Relaxed crystal structures

K2Si2S5 (C2/c), relaxed in r2SCAN+rVV10:
{"group": "C2/c", "cell": {"a": 14.807, "b": 14.811, "c": 8.688, "beta": 106.44}, "sites": [["K", "8f", 0.1361, 0.0718, 0.1289], ["K", "8f", 0.1569, 0.3656, 0.3791], ["Si", "8f", 0.0664, 0.2041, 0.6137], ["Si", "8f", 0.1064, 0.3738, 0.9055], ["S", "4e", 0, 0.5424, 0.25], ["S", "4e", 0, 0.8825, 0.25], ["S", "8f", 0.0417, 0.2859, 0.0429], ["S", "8f", 0.1211, 0.1262, 0.4697], ["S", "8f", 0.1725, 0.2883, 0.7656], ["S", "8f", 0.207, 0.4489, 0.0603]]}

Na2CuP (Cmcm), relaxed in r2SCAN+rVV10:
{"group": "Cmcm", "cell": {"a": 8.587, "b": 6.904, "c": 5.161}, "sites": [["Na", "8g", 0.173, 0.3575, 0.25], ["Cu", "4a", 0, 0, 0], ["P", "4c", 0, 0.7386, 0.25]]}

Na2AgP (Cmcm), relaxed in r2SCAN+rVV10:
{"group": "Cmcm", "cell": {"a": 8.565, "b": 7.128, "c": 5.528}, "sites": [["Na", "8g", 0.1754, 0.3584, 0.25], ["Ag", "4a", 0, 0, 0], ["P", "4c", 0, 0.7187, 0.25]]}

Ti2SnO6 (P-31m), relaxed in r2SCAN+rVV10:
{"group": "P-31m", "cell": {"a": 5.004, "c": 4.432}, "sites": [["Ti", "2c", "1/3", "2/3", 0], ["Sn", "1b", 0, 0, 0.5], ["O", "6k", 0.3437, 0, 0.2364]]}

Ti2SnO6 (P42/mnm), relaxed in r2SCAN+rVV10:
{"group": "P4_2/mnm", "cell": {"a": 4.64, "c": 9.106}, "sites": [["Sn", "2a", 0, 0, 0], ["Ti", "4e", 0, 0, 0.3342], ["O", "4f", 0.3119, 0.3119, 0], ["O", "8j", 0.2996, 0.2996, 0.3267]]}

CsI2F (P4/mmm), relaxed in r2SCAN+rVV10:
{"group": "P4/mmm", "cell": {"a": 4.324, "c": 7.933}, "sites": [["Cs", "1a", 0, 0, 0], ["I", "2h", 0.5, 0.5, 0.3273], ["F", "1c", 0.5, 0.5, 0]]}
